Relaxed surfaces of Cu2ZnSnTe3Se (Cm)

Miller indices refer to the conventional cell with roughly a = 8.6 Å, b = 8.6 Å, c = 7.4 Å, beta = 125.3°. A slab's termination, or an adsorbate's site, needn't be the most stable one. Unless it was free, the lattice is the bulk crystal's, which may come from another functional.

A (010) slab (6 Cu, 3 Se, 3 Sn, 9 Te and 3 Zn atoms), relaxed in r2SCAN+rVV10 with the first 8 atoms held:
24
Lattice="7.3123 0 0 -2.4496 6.9031 0 0 0 24.9967" pbc="T T F"
Te 2.368 0.896 11.392
Cu 2.422 3.446 11.383
Te 4.799 4.348 11.593
Cu 4.854 6.898 11.602
Sn 3.792 0.024 13.614
Se 6.281 0.835 13.614
Zn -1.172 3.308 13.614
Te 1.353 4.131 13.614
Te 2.549 0.857 7.033
Te 4.844 4.305 7.035
Cu -2.008 6.671 7.762
Cu 2.728 3.204 7.91
Zn 1.135 6.837 9.185
Sn -1.147 3.483 9.301
Te 6.155 0.687 9.447
Se 1.334 4.334 9.421
Cu 4.846 6.893 15.648
Te 4.879 4.329 15.667
Cu 2.474 3.48 15.84
Te 2.394 0.9 15.873
Zn 1.713 6.473 17.342
Te 6.39 0.712 17.938
Se 1.418 4.176 17.857
Sn -1.188 3.599 18.177

A (40-3) slab (12 Cu, 6 Se, 6 Sn, 18 Te and 6 Zn atoms), relaxed in r2SCAN+rVV10 with the first 18 atoms held:
48
Lattice="8.4856 0 0 -4.2428 12.6869 0 0 0 25.8336" pbc="T T F"
Te 0 7.284 10.736
Sn 0 12.046 11.119
Zn 4.243 12.134 11.283
Te -2.222 10.511 11.777
Te 2.222 10.511 11.777
Cu 2.012 2.824 12.249
Cu 6.474 2.824 12.249
Se 0 1.546 12.598
Te 4.243 1.647 12.726
Sn 4.243 6.408 13.108
Zn 0 6.497 13.273
Te 2.021 4.873 13.767
Te 6.465 4.873 13.767
Cu -2.012 9.873 14.238
Cu 2.012 9.873 14.238
Se 0 8.596 14.587
Te 4.243 8.696 14.715
Sn 0 0.771 15.097
Sn 4.243 10.654 6.77
Te -2.146 8.916 7.671
Te 2.146 8.916 7.671
Zn 0 10.295 7.919
Se 4.243 0.017 8.573
Sn 0 5.288 8.648
Te 0 0.092 8.737
Cu 2.231 1.218 8.85
Cu 6.255 1.218 8.85
Te 2.082 3.551 9.761
Te 6.404 3.551 9.761
Zn 4.243 4.924 9.869
Cu -2.199 8.488 10.186
Cu 2.199 8.488 10.186
Se 4.243 7.237 10.602
Zn 4.243 1.073 15.335
Te -1.96 11.969 15.692
Te 1.96 11.969 15.692
Cu 2.239 4.217 16.239
Cu 6.247 4.217 16.239
Se 4.243 3.034 16.619
Te 0 3.029 16.674
Sn 0 7.76 17.104
Zn 4.243 7.852 17.286
Te 2.203 6.254 17.814
Te 6.282 6.254 17.814
Cu -2.208 10.681 17.804
Cu 2.208 10.681 17.804
Se 4.243 9.939 18.484
Te 0 10.016 18.722

A (20-1) slab (6 Cu, 3 Se, 3 Sn, 9 Te and 3 Zn atoms), relaxed in r2SCAN+rVV10 with the first 8 atoms held:
24
Lattice="7.3307 0 0 -2.4194 6.9199 0 0 0 25.0004" pbc="T T F"
Sn 0.107 5.127 11.362
Te 2.453 0.984 11.472
Zn 5.005 1.65 11.547
Te 4.792 4.279 11.472
Se 6.263 0.758 13.485
Cu 1.173 1.634 13.581
Te 1.43 4.188 13.638
Cu 3.756 5.273 13.581
Sn 5.117 1.571 6.928
Te 2.331 0.954 7.137
Te 4.781 4.405 7.137
Zn -0.28 5.401 7.819
Cu 1.284 1.787 9.319
Se 1.366 4.233 9.251
Cu 3.648 5.118 9.319
Te 6.258 0.761 9.437
Sn 5.023 1.638 15.634
Te 2.37 0.754 15.665
Te 4.981 4.434 15.665
Zn 0.238 5.034 15.914
Cu 0.97 2.045 17.28
Cu 3.301 5.33 17.28
Se 1.36 4.238 17.833
Te 6.251 0.766 17.934
